Relaxed surfaces of Ca5Sb3 (P63/mcm)

Miller indices refer to the conventional cell with roughly a = 9.0 Å, c = 7.0 Å. A slab's termination, or an adsorbate's site, needn't be the most stable one. Unless it was free, the lattice is the bulk crystal's, which may come from another functional.

A (0001) slab (20 Ca and 12 Sb atoms, net moment 2 μB), relaxed in r2SCAN+rVV10:
32
Lattice="9.012 0 0 -4.506 7.8046 0 0 0 28.8954" pbc="T T F"
Ca 0 5.203 7.638
Sb -1.664 3.077 9.138
Sb 2.673 4.825 9.138
Sb -1.009 7.707 9.138
Ca 6.695 0.044 9.562
Ca 1.197 1.985 9.562
Ca 5.626 5.775 9.562
Ca 4.506 2.602 10.719
Ca 0 5.203 11.022
Sb 5.494 0.029 12.709
Sb 1.784 3.032 12.709
Sb 6.24 4.743 12.709
Ca -1.118 1.963 12.784
Ca 3.365 5.855 12.784
Ca -2.247 7.791 12.784
Ca 4.506 2.602 14.389
Ca 0 5.203 14.506
Ca 6.753 0.014 16.111
Ca 1.141 1.949 16.111
Ca 5.624 5.842 16.111
Sb -1.734 3.061 16.187
Sb 2.722 4.772 16.187
Sb -0.988 7.776 16.187
Ca 4.506 2.602 17.873
Ca 0 5.203 18.177
Ca -1.12 2.029 19.333
Ca 3.309 5.82 19.333
Ca -2.189 7.76 19.333
Sb 5.515 0.098 19.758
Sb 1.833 2.979 19.758
Sb 6.17 4.727 19.758
Ca 4.506 2.602 21.258

A (0001) slab (20 Ca and 12 Sb atoms, net moment 2 μB), relaxed in r2SCAN+rVV10 with the first 16 atoms held:
32
Lattice="9.012 0 0 -4.506 7.8046 0 0 0 27.1609" pbc="T T F"
Ca 4.506 2.602 10.979
Ca 0 5.203 10.979
Ca 2.27 0 12.713
Sb 5.509 0 12.713
Ca -1.135 1.966 12.713
Sb 1.751 3.033 12.713
Sb -2.755 4.771 12.713
Ca 3.371 5.839 12.713
Ca 4.506 2.602 14.448
Ca 0 5.203 14.448
Sb 3.503 0 16.182
Ca 6.742 0 16.182
Ca 1.135 1.966 16.182
Sb -1.751 3.033 16.182
Sb 2.755 4.771 16.182
Ca -3.371 5.839 16.182
Ca 4.506 2.602 7.384
Ca 0 5.203 7.384
Sb 3.6 0 8.978
Sb -1.8 3.118 8.978
Sb 2.706 4.687 8.978
Ca 6.799 0 9.561
Ca 1.107 1.917 9.561
Ca -3.399 5.888 9.561
Ca 4.506 2.602 18.027
Ca 0 5.203 18.027
Sb 5.8 0 19.416
Sb 1.606 2.782 19.416
Sb -2.9 5.023 19.416
Ca 2.693 0 19.722
Ca -1.347 2.332 19.722
Ca 3.159 5.472 19.722

A (10-12) slab (40 Ca and 24 Sb atoms, net moment 3.9 μB), relaxed in r2SCAN+rVV10:
64
Lattice="9.012 0 0 0 17.0815 0 0 0 26.9936" pbc="T T F"
Sb 7.463 4.786 7.624
Sb 6.055 13.327 7.624
Ca 8.738 7.504 8.1
Ca 4.78 16.045 8.1
Ca 1.194 3.847 8.262
Ca 3.312 12.388 8.262
Sb 3.587 1.946 8.609
Sb 0.919 10.486 8.609
Ca 6.701 2.247 9.021
Ca 4.751 5.149 9.045
Ca 6.817 10.788 9.021
Ca 8.767 13.69 9.045
Ca 1.198 0.432 9.861
Ca 3.308 8.973 9.861
Sb 6.213 7.947 10.024
Sb 7.305 16.488 10.024
Sb 1.889 6.225 10.256
Sb 2.617 14.766 10.256
Ca 7.937 5.315 11.083
Ca 5.581 13.856 11.083
Ca 4.516 0.445 11.357
Ca 9.002 8.985 11.357
Sb 5.515 3.534 11.926
Sb 8.003 12.075 11.926
Ca 2.271 3.589 12.038
Ca 2.235 12.13 12.038
Ca 4.499 6.584 12.39
Ca 0.007 15.124 12.39
Ca 7.934 1.756 12.651
Ca 5.584 10.297 12.651
Sb 1.794 0.7 13.135
Sb 2.712 9.24 13.135
Sb 7.218 7.754 13.859
Sb 6.3 16.294 13.859
Ca 1.078 6.697 14.342
Ca 3.428 15.238 14.342
Ca 4.513 1.87 14.604
Ca 9.005 10.41 14.604
Ca 6.741 4.864 14.956
Ca 6.777 13.405 14.956
Sb 3.497 4.919 15.068
Sb 1.009 13.46 15.068
Ca 4.496 8.009 15.636
Ca 0.01 16.549 15.636
Ca 1.075 3.138 15.911
Ca 3.431 11.679 15.911
Sb 7.123 2.228 16.737
Sb 6.395 10.769 16.737
Sb 2.799 0.506 16.969
Sb 1.707 9.047 16.969
Ca 7.814 8.021 17.133
Ca 5.704 16.562 17.133
Ca 4.261 3.304 17.948
Ca 0.245 11.845 17.948
Ca 2.311 6.206 17.972
Ca 2.195 14.747 17.972
Sb 5.424 6.508 18.385
Sb 8.093 15.048 18.385
Ca 7.818 4.606 18.732
Ca 5.7 13.147 18.732
Ca 0.274 0.949 18.894
Ca 4.232 9.49 18.894
Sb 1.549 3.667 19.37
Sb 2.957 12.208 19.37

A (11-22) slab (40 Ca and 24 Sb atoms, net moment 4 μB), relaxed in r2SCAN+rVV10:
64
Lattice="11.3731 0 0 0 15.6092 0 0 0 24.7908" pbc="T T F"
Sb 8.222 0 7.801
Ca 2.514 1.938 8.008
Ca 9.744 2.687 8.032
Sb 7.275 4.783 7.956
Sb 7.275 10.826 7.956
Ca 9.744 12.923 8.032
Ca 2.514 13.672 8.008
Ca 4.215 5.182 8.245
Ca 4.215 10.428 8.245
Sb 1.029 4.662 8.399
Ca 7.345 7.805 8.423
Sb 1.029 10.947 8.399
Ca 1.24 7.805 8.507
Sb 0.499 0 9.053
Ca 6.462 1.986 9.198
Ca 6.462 13.623 9.198
Sb 4.353 7.805 9.889
Ca 10.082 5.773 10.299
Ca 10.082 9.836 10.299
Sb 3.944 3.013 10.746
Sb 3.944 12.596 10.746
Ca 9.25 0 10.956
Ca 0.609 2.588 11.015
Ca 6.366 5.213 10.98
Ca 6.366 10.396 10.98
Ca 0.609 13.021 11.015
Ca 3.496 0 11.106
Sb 8.796 3.036 11.374
Sb 8.796 12.573 11.374
Ca 2.574 5.823 11.611
Ca 2.574 9.786 11.611
Sb 8.18 7.805 11.738
Sb 0.946 0 13.053
Ca 6.552 1.981 13.18
Ca 6.552 13.628 13.18
Sb 0.329 4.769 13.416
Sb 0.329 10.84 13.416
Ca 5.63 7.805 13.685
Ca 2.76 2.591 13.811
Ca 8.516 5.216 13.776
Ca 11.249 7.805 13.834
Ca 8.516 10.393 13.776
Ca 2.76 13.018 13.811
Sb 5.181 4.792 14.044
Sb 5.181 10.817 14.044
Ca 10.416 2.032 14.492
Ca 10.416 13.578 14.492
Sb 4.772 0 14.902
Ca 2.663 5.818 15.593
Ca 2.663 9.791 15.593
Sb 8.626 7.805 15.738
Ca 7.885 0 16.284
Ca 1.781 0 16.367
Sb 8.097 3.142 16.392
Sb 8.097 12.467 16.392
Ca 4.911 2.623 16.546
Ca 4.911 12.986 16.546
Sb 1.851 3.022 16.835
Ca 10.755 5.118 16.759
Ca 6.612 5.867 16.782
Ca 6.612 9.742 16.782
Ca 10.755 10.491 16.759
Sb 1.851 12.587 16.835
Sb 0.904 7.805 16.989

A (10-10) slab (20 Ca and 12 Sb atoms, net moment 3.9 μB), relaxed in r2SCAN+rVV10 with the first 12 atoms held:
32
Lattice="6.9377 0 0 0 9.012 0 0 0 28.6631" pbc="T T F"
Sb 1.734 2.755 12.281
Sb 5.203 6.257 12.281
Ca 0 0 12.713
Ca 3.469 0 12.713
Ca 5.203 3.371 13.349
Ca 1.734 5.641 13.349
Sb 5.203 1.003 15.315
Ca 1.734 2.236 15.315
Ca 5.203 6.776 15.315
Sb 1.734 8.009 15.315
Ca 5.203 3.371 17.281
Ca 1.734 5.641 17.281
Ca 5.203 2.798 7.322
Ca 1.734 6.214 7.322
Sb 1.734 3.212 7.478
Sb 5.203 5.8 7.478
Ca 1.734 1.176 9.599
Ca 5.203 7.836 9.599
Ca 0 4.506 10.041
Ca 3.469 4.506 10.041
Sb 5.203 1.747 10.41
Sb 1.734 7.265 10.41
Ca 0 0 17.958
Ca 3.469 0 17.958
Sb 1.734 2.761 18.312
Sb 5.203 6.251 18.312
Sb 5.203 1.72 20.279
Sb 1.734 7.292 20.279
Ca 0 4.506 20.471
Ca 3.469 4.506 20.471
Ca 1.734 1.261 21.061
Ca 5.203 7.751 21.061
